Relaxed structures from a DFT study of the (11-27)[1-100] symmetric tilt grain boundary in hcp Zr

They can include metastable forms and reference structures, such as a clean host or a free molecule. Learned potentials proposed many of the starting structures, and made any amorphous part.

One form of the boundary (Zr78), relaxed in r2SCAN:
78
Lattice="5.6207 0 0 2.8103 12.4725 0 0 0 26.2402" pbc="T T T"
Zr 4.837 0.373 0.21
Zr 6.539 6.812 0.464
Zr 2.036 1.414 0.664
Zr 3.932 8.413 1.024
Zr 4.549 3.17 1.24
Zr 6.542 10.229 1.703
Zr 1.937 4.579 2.156
Zr 3.719 11.416 2.434
Zr 4.698 5.945 2.724
Zr 3.809 0.543 3.112
Zr 1.803 7.58 3.315
Zr 0.956 2.032 3.629
Zr 4.67 8.986 4.056
Zr 3.761 3.486 4.392
Zr 7.475 10.44 4.818
Zr 6.628 4.893 5.133
Zr 4.622 11.93 5.336
Zr 3.733 6.527 5.724
Zr 4.712 1.057 6.014
Zr 6.494 7.893 6.292
Zr 1.889 2.243 6.745
Zr 3.882 9.302 7.208
Zr 4.499 4.06 7.424
Zr 6.395 11.059 7.783
Zr 1.892 5.661 7.983
Zr 3.594 12.1 8.238
Zr 4.078 1.426 9.078
Zr 4.588 6.905 9.106
Zr 7.4 8.587 9.258
Zr 0.966 3.19 9.407
Zr 1.737 0.533 10.784
Zr 3.816 4.163 10.784
Zr 1.466 5.988 10.784
Zr 4.699 9.793 10.784
Zr 7.523 11.273 10.784
Zr 0.966 3.19 12.161
Zr 7.4 8.587 12.31
Zr 4.078 1.426 12.49
Zr 4.588 6.905 12.461
Zr 3.594 12.1 13.33
Zr 1.892 5.661 13.584
Zr 6.395 11.059 13.784
Zr 4.499 4.06 14.144
Zr 3.882 9.302 14.36
Zr 1.889 2.243 14.823
Zr 6.494 7.893 15.276
Zr 4.712 1.057 15.554
Zr 3.733 6.527 15.844
Zr 4.622 11.93 16.232
Zr 6.628 4.893 16.435
Zr 7.475 10.44 16.75
Zr 3.761 3.486 17.176
Zr 4.67 8.986 17.512
Zr 0.956 2.032 17.938
Zr 1.803 7.58 18.253
Zr 3.809 0.543 18.456
Zr 4.698 5.945 18.844
Zr 3.719 11.416 19.134
Zr 1.937 4.579 19.412
Zr 6.542 10.229 19.865
Zr 4.549 3.17 20.328
Zr 3.932 8.413 20.544
Zr 2.036 1.414 20.904
Zr 6.539 6.812 21.104
Zr 4.837 0.373 21.358
Zr 3.843 5.568 22.226
Zr 4.353 11.047 22.198
Zr 1.031 3.885 22.378
Zr 7.465 9.283 22.527
Zr 0.908 1.2 23.904
Zr 3.732 2.679 23.904
Zr 6.965 6.484 23.904
Zr 4.615 8.309 23.904
Zr 6.694 11.939 23.904
Zr 7.465 9.283 25.281
Zr 1.031 3.885 25.43
Zr 3.843 5.568 25.582
Zr 4.353 11.047 25.61

One form of the boundary (Zr76), relaxed in r2SCAN:
76
Lattice="5.6207 0 0 2.8103 12.4725 0 0 0 25.5605" pbc="T T T"
Zr 6.099 10.433 0.029
Zr 2.66 3.399 0.071
Zr 5.482 4.96 0.352
Zr 3.472 12.004 0.601
Zr 3.393 0.775 1.626
Zr 2.739 6.236 1.81
Zr 5.553 7.776 1.832
Zr 2.632 9.448 1.79
Zr 0.599 2.219 2.018
Zr 5.681 5.1 3.325
Zr 5.172 10.506 3.261
Zr 8.103 12.014 3.478
Zr 3.091 3.457 3.599
Zr 7.47 8.716 4.311
Zr 5.8 2.345 4.781
Zr 4.683 7.665 4.836
Zr 2.743 0.56 5.088
Zr 2.1 5.887 5.402
Zr 3.14 11.234 6.058
Zr 4.797 4.678 6.302
Zr 5.892 10.126 6.613
Zr 2.217 3.099 6.824
Zr 2.938 8.426 7.239
Zr 4.934 1.377 7.472
Zr 5.826 7.064 7.88
Zr 2.084 0.095 8.264
Zr 2.956 5.589 8.626
Zr 7.78 11.093 8.969
Zr 5.77 4.058 9.177
Zr 4.891 9.493 9.575
Zr 3.033 2.573 9.787
Zr 1.988 8.111 10.222
Zr 5.761 1.25 10.556
Zr 4.964 6.696 11.041
Zr 5.744 11.942 11.27
Zr 1.871 4.976 11.637
Zr 3.068 10.473 11.853
Zr 4.696 3.883 12.097
Zr 2.332 2.04 12.809
Zr 5.771 9.074 12.851
Zr 2.949 7.512 13.133
Zr 4.959 0.469 13.381
Zr 5.038 11.697 14.406
Zr 5.799 3.024 14.571
Zr 2.877 4.697 14.612
Zr 5.692 6.236 14.59
Zr 7.832 10.253 14.798
Zr 3.259 1.967 16.041
Zr 2.75 7.372 16.106
Zr 0.328 0.458 16.259
Zr 5.34 9.016 16.379
Zr 0.961 3.756 17.091
Zr 3.748 4.808 17.616
Zr 2.631 10.127 17.561
Zr 5.687 11.912 17.868
Zr 6.331 6.586 18.182
Zr 5.291 1.238 18.838
Zr 3.634 7.795 19.083
Zr 2.539 2.347 19.393
Zr 6.214 9.374 19.604
Zr 5.493 4.047 20.019
Zr 3.497 11.095 20.252
Zr 2.605 5.409 20.66
Zr 6.347 12.378 21.044
Zr 5.475 6.883 21.407
Zr 0.651 1.379 21.749
Zr 2.661 8.415 21.957
Zr 3.54 2.979 22.356
Zr 5.398 9.899 22.568
Zr 6.443 4.361 23.003
Zr 2.67 11.222 23.336
Zr 3.467 5.777 23.821
Zr 2.687 0.531 24.05
Zr 6.56 7.497 24.418
Zr 5.363 2 24.634
Zr 3.735 8.589 24.877

One form of the boundary (Zr76), relaxed in r2SCAN:
76
Lattice="5.6207 0 0 2.8103 12.4725 0 0 0 25.5863" pbc="T T T"
Zr 7.183 10.293 0.218
Zr 6.394 4.85 0.452
Zr 4.39 11.718 0.806
Zr 3.509 6.235 1.202
Zr 4.386 0.747 1.593
Zr 6.391 7.625 1.943
Zr 1.565 2.178 2.183
Zr 3.542 9.264 2.605
Zr 4.446 3.77 2.785
Zr 6.219 10.718 3.122
Zr 1.656 5.001 3.474
Zr 3.575 12.067 3.997
Zr 4.26 6.743 4.247
Zr 3.3 1.352 4.599
Zr 7.245 8.416 4.763
Zr 6.102 2.423 5.09
Zr 3.73 4.23 5.942
Zr 4.429 9.678 5.895
Zr 7.174 11.292 6.073
Zr 6.538 5.79 6.176
Zr 1.412 0.04 7.596
Zr 4.223 1.573 7.594
Zr 1.434 3.212 7.591
Zr 4.194 7.086 7.592
Zr 7.003 8.682 7.6
Zr 1.882 5.793 9.041
Zr 6.881 11.298 9.122
Zr 4.707 4.227 9.218
Zr 3.996 9.68 9.292
Zr 2.337 2.425 10.102
Zr 6.812 8.432 10.434
Zr 5.136 1.357 10.594
Zr 4.186 6.744 10.942
Zr 4.856 12.07 11.195
Zr 1.145 4.997 11.723
Zr 7.833 10.726 12.077
Zr 3.985 3.781 12.398
Zr 4.887 9.269 12.582
Zr 1.248 2.179 13.011
Zr 2.037 7.623 13.245
Zr 4.041 0.754 13.599
Zr 4.922 6.237 13.995
Zr 4.045 11.725 14.387
Zr 2.04 4.847 14.736
Zr 6.866 10.294 14.976
Zr 4.889 3.209 15.398
Zr 3.985 8.702 15.578
Zr 2.212 1.754 15.915
Zr 6.775 7.472 16.268
Zr 4.856 0.405 16.79
Zr 4.171 5.73 17.04
Zr 5.131 11.121 17.392
Zr 1.186 4.056 17.556
Zr 2.329 10.049 17.883
Zr 4.002 2.794 18.688
Zr 4.701 8.243 18.735
Zr 1.257 1.181 18.866
Zr 1.893 6.682 18.969
Zr 1.428 3.791 20.393
Zr 4.237 5.386 20.385
Zr 6.997 9.261 20.384
Zr 4.208 10.9 20.387
Zr 7.019 12.432 20.389
Zr 6.549 6.68 21.834
Zr 1.55 1.174 21.915
Zr 3.724 8.246 22.011
Zr 4.435 2.792 22.085
Zr 6.094 10.048 22.895
Zr 1.619 4.04 23.227
Zr 3.295 11.115 23.388
Zr 4.245 5.729 23.735
Zr 3.575 0.402 23.988
Zr 7.286 7.476 24.516
Zr 0.598 1.746 24.87
Zr 4.446 8.692 25.191
Zr 3.544 3.203 25.375

One form of the boundary (Zr150), relaxed in r2SCAN:
150
Lattice="11.2413 0 0 2.8103 12.4725 0 0 0 25.2348" pbc="T T T"
Zr 11.705 3.122 0.215
Zr 6.18 3.222 0.262
Zr 2.481 10.212 0.466
Zr 8.033 10.163 0.641
Zr 3.548 4.749 0.85
Zr 9.125 4.748 0.815
Zr 10.831 11.253 1.087
Zr 5.23 11.273 1.168
Zr 11.837 5.873 1.697
Zr 5.626 0.616 1.945
Zr 6.287 6.128 1.893
Zr 11.245 0.589 1.98
Zr 3.635 7.73 2.108
Zr 9.137 7.743 2.204
Zr 8.162 2.338 2.315
Zr 2.501 2.41 2.321
Zr 12.134 8.711 2.673
Zr 10.905 3.422 3.512
Zr 5.305 3.462 3.504
Zr 6.194 9.008 3.605
Zr 2.797 5.213 3.721
Zr 3.308 10.481 3.726
Zr 8.901 10.583 3.695
Zr 11.637 12.095 3.694
Zr 5.956 12.212 3.674
Zr 8.392 5.121 3.752
Zr 7.965 2.393 5.108
Zr 2.343 2.456 5.112
Zr 11.377 9.388 5.106
Zr 2.946 7.864 5.158
Zr 5.78 6.232 5.33
Zr 11.38 6.224 5.26
Zr 8.591 7.741 5.255
Zr 5.264 0.783 5.395
Zr 10.928 0.779 5.375
Zr 4.952 11.576 6.273
Zr 10.524 11.731 6.493
Zr 3.018 5.053 6.609
Zr 7.728 10.284 6.647
Zr 8.635 5.022 6.651
Zr 13.448 10.478 6.918
Zr 5.769 3.343 7.011
Zr 11.371 3.383 6.997
Zr 5.01 8.674 7.276
Zr 10.425 8.622 7.65
Zr 3.158 1.751 7.855
Zr 8.777 1.786 7.899
Zr 2.031 7.496 8.156
Zr 7.637 7.392 8.301
Zr 5.83 0.407 8.548
Zr 0.277 0.492 8.507
Zr 10.695 5.798 8.735
Zr 4.996 5.855 8.672
Zr 5.895 11.199 9.132
Zr 11.499 11.233 9.32
Zr 2.122 4.257 9.473
Zr 7.758 4.291 9.505
Zr 3.181 9.877 9.806
Zr 8.72 9.907 9.856
Zr 4.975 2.918 10.191
Zr 10.545 2.937 10.181
Zr 5.779 8.402 10.492
Zr 11.442 8.394 10.572
Zr 2.261 1.355 10.758
Zr 7.847 1.389 10.849
Zr 3.04 6.818 11.134
Zr 8.72 6.769 11.222
Zr 7.773 12.319 11.487
Zr 13.396 12.283 11.506
Zr 5.947 5.439 11.738
Zr 11.575 5.38 11.807
Zr 4.977 11.056 12.227
Zr 10.569 11.03 12.286
Zr 3.03 4.033 12.477
Zr 8.536 3.991 12.603
Zr 2.347 9.351 12.833
Zr 7.872 9.251 12.88
Zr 11.571 2.26 13.083
Zr 6.019 2.31 13.258
Zr 4.927 7.724 13.432
Zr 10.503 7.723 13.467
Zr 3.221 1.219 13.704
Zr 8.821 1.199 13.786
Zr 2.215 6.599 14.315
Zr 7.764 6.345 14.51
Zr 2.806 11.884 14.597
Zr 8.426 11.857 14.563
Zr 10.417 4.743 14.726
Zr 4.915 4.729 14.821
Zr 5.89 10.134 14.932
Zr 11.551 10.062 14.938
Zr 1.917 3.761 15.29
Zr 8.747 9.011 16.121
Zr 3.147 9.05 16.129
Zr 7.857 3.465 16.222
Zr 8.096 0.26 16.291
Zr 2.415 0.378 16.312
Zr 5.15 1.89 16.313
Zr 10.743 1.991 16.343
Zr 11.255 7.26 16.338
Zr 5.66 7.351 16.37
Zr 2.674 3.085 17.724
Zr 11.709 10.016 17.729
Zr 6.087 10.08 17.725
Zr 11.106 4.608 17.775
Zr 5.46 4.732 17.872
Zr 2.672 6.249 17.877
Zr 8.272 6.241 17.948
Zr 3.124 11.693 17.993
Zr 8.787 11.69 18.013
Zr 9.1 0.897 18.89
Zr 3.527 0.742 19.11
Zr 11.033 7.42 19.227
Zr 6.324 2.189 19.265
Zr 5.416 7.45 19.269
Zr 0.603 1.995 19.535
Zr 2.68 9.089 19.614
Zr 8.283 9.129 19.629
Zr 9.042 3.798 19.893
Zr 3.627 3.851 20.267
Zr 5.275 10.686 20.516
Zr 10.894 10.722 20.473
Zr 12.02 4.977 20.773
Zr 6.415 5.081 20.918
Zr 13.775 11.98 21.125
Zr 8.222 12.065 21.165
Zr 9.056 6.618 21.289
Zr 3.356 6.674 21.352
Zr 8.156 1.274 21.75
Zr 2.553 1.24 21.937
Zr 6.294 8.182 22.123
Zr 11.93 8.215 22.09
Zr 10.87 2.596 22.424
Zr 5.332 2.566 22.473
Zr 3.506 9.536 22.798
Zr 9.077 9.555 22.808
Zr 8.273 4.07 23.11
Zr 2.61 4.078 23.189
Zr 11.79 11.117 23.376
Zr 6.204 11.084 23.466
Zr 5.331 5.703 23.84
Zr 11.012 5.655 23.751
Zr 0.656 0.189 24.124
Zr 6.278 0.153 24.104
Zr 8.104 7.034 24.355
Zr 2.477 7.092 24.424
Zr 9.075 1.417 24.844
Zr 3.483 1.442 24.904
Zr 11.022 8.44 25.094
Zr 5.515 8.482 25.221

The cleaved cell (Zr78, net moment 0.7 μB), relaxed in r2SCAN:
78
Lattice="5.6207 0 0 2.8103 12.4725 0 0 0 39.2402" pbc="T T F"
Zr 1.964 0.258 7.084
Zr 6.588 5.809 7.354
Zr 7.565 11.335 7.552
Zr 3.688 4.295 7.82
Zr 4.708 9.845 8.043
Zr 0.959 2.887 8.538
Zr 7.437 8.375 8.928
Zr 3.776 1.395 9.093
Zr 4.694 6.804 9.399
Zr 3.665 12.316 9.843
Zr 1.954 5.383 10.165
Zr 6.456 10.925 10.376
Zr 4.702 3.899 10.731
Zr 3.793 9.352 11.016
Zr 1.873 2.411 11.538
Zr 6.553 7.926 11.863
Zr 4.696 0.99 12.182
Zr 3.745 6.468 12.526
Zr 4.654 11.953 12.834
Zr 6.567 4.996 13.13
Zr 7.471 10.477 13.458
Zr 3.795 3.502 13.793
Zr 4.684 8.981 14.124
Zr 0.912 2.019 14.588
Zr 1.818 7.596 14.876
Zr 3.758 0.592 15.106
Zr 4.669 5.959 15.529
Zr 3.72 11.439 15.774
Zr 1.931 4.558 16.062
Zr 6.513 10.232 16.513
Zr 4.547 3.167 16.969
Zr 3.915 8.455 17.169
Zr 2.004 1.442 17.555
Zr 6.539 6.837 17.745
Zr 4.808 0.376 18.014
Zr 3.812 5.583 18.842
Zr 4.344 11.069 18.844
Zr 0.996 3.913 19.048
Zr 7.461 9.3 19.172
Zr 0.884 1.221 20.548
Zr 3.715 2.682 20.543
Zr 4.617 8.313 20.5
Zr 6.97 6.48 20.561
Zr 6.692 11.953 20.58
Zr 7.478 9.264 21.909
Zr 1.07 3.922 22.134
Zr 3.886 5.562 22.186
Zr 4.367 11.025 22.216
Zr 4.884 0.361 23.163
Zr 6.641 6.782 23.384
Zr 2.093 1.404 23.484
Zr 3.964 8.438 23.919
Zr 4.54 3.175 24.122
Zr 6.585 10.186 24.527
Zr 1.946 4.576 25.219
Zr 3.88 11.45 25.294
Zr 4.746 5.971 25.564
Zr 3.76 0.665 26.073
Zr 1.83 7.568 26.271
Zr 0.939 1.92 26.406
Zr 4.708 9.014 26.952
Zr 4.011 3.552 27.243
Zr 7.51 10.502 27.504
Zr 6.523 5.071 28.192
Zr 4.563 11.936 28.348
Zr 3.685 6.413 28.614
Zr 4.875 1.19 29.102
Zr 6.551 8.021 29.292
Zr 2.043 2.392 29.42
Zr 3.726 9.418 30.057
Zr 6.639 11.034 30.384
Zr 4.466 4.06 30.452
Zr 1.849 5.674 31.104
Zr 3.781 12.466 31.344
Zr 4.702 6.97 31.578
Zr 3.645 1.439 31.894
Zr 7.347 8.621 32.134
Zr 0.827 2.812 32.156

The cleaved cell (Zr78, net moment 6.6 μB), relaxed in r2SCAN:
78
Lattice="5.6207 0 0 2.8103 12.4725 0 0 0 39.2402" pbc="T T F"
Zr 3.754 4.415 6.582
Zr 0.866 2.943 7.209
Zr 7.469 8.417 7.455
Zr 3.696 1.553 7.711
Zr 4.63 6.912 8.221
Zr 3.733 12.398 8.261
Zr 1.885 5.496 8.645
Zr 6.575 10.885 9.15
Zr 4.627 4.019 9.413
Zr 3.659 9.46 9.661
Zr 1.85 2.369 10.028
Zr 6.573 7.964 10.342
Zr 4.726 0.964 10.564
Zr 3.693 6.48 11.194
Zr 4.597 11.967 11.253
Zr 6.545 5.047 11.684
Zr 7.432 10.493 12.111
Zr 3.8 3.507 12.414
Zr 4.684 9.023 12.713
Zr 0.859 1.977 13.095
Zr 1.757 7.591 13.42
Zr 3.699 0.64 13.63
Zr 4.642 5.964 14.183
Zr 3.779 11.497 14.324
Zr 1.897 4.542 14.585
Zr 6.513 10.202 15.118
Zr 4.544 3.163 15.542
Zr 3.871 8.483 15.744
Zr 1.983 1.468 16.127
Zr 6.546 6.84 16.312
Zr 4.785 0.365 16.546
Zr 3.787 5.589 17.429
Zr 4.313 11.071 17.408
Zr 0.972 3.939 17.601
Zr 7.42 9.302 17.777
Zr 0.828 1.23 19.108
Zr 3.658 2.692 19.11
Zr 6.922 6.502 19.124
Zr 4.564 8.336 19.126
Zr 6.637 11.962 19.116
Zr 7.412 9.293 20.523
Zr 0.978 3.935 20.68
Zr 3.795 5.576 20.785
Zr 4.296 11.049 20.803
Zr 4.771 0.351 21.683
Zr 6.557 6.82 21.933
Zr 1.967 1.414 22.07
Zr 3.897 8.462 22.536
Zr 4.472 3.151 22.672
Zr 6.456 10.214 23.177
Zr 1.918 4.586 23.7
Zr 3.713 11.437 23.887
Zr 4.674 5.929 24.064
Zr 3.691 0.641 24.576
Zr 1.738 7.608 24.841
Zr 0.838 2.003 25.003
Zr 4.689 9.022 25.598
Zr 3.857 3.525 25.859
Zr 7.444 10.49 26.203
Zr 6.502 5.123 26.625
Zr 4.623 12.016 26.831
Zr 3.676 6.457 27.069
Zr 4.676 1.002 27.513
Zr 1.827 2.49 28.027
Zr 6.636 7.962 27.99
Zr 3.675 9.476 28.704
Zr 4.623 3.993 28.92
Zr 6.522 10.854 29.231
Zr 1.922 5.47 29.638
Zr 0.975 0.024 29.831
Zr 4.623 6.9 30.05
Zr 3.692 1.534 30.551
Zr 0.97 2.896 31.036
Zr 7.47 8.423 30.992
Zr 4.703 10.03 31.565
Zr 3.789 4.445 31.799
Zr 7.528 11.465 32.019
Zr 1.88 0.421 32.658
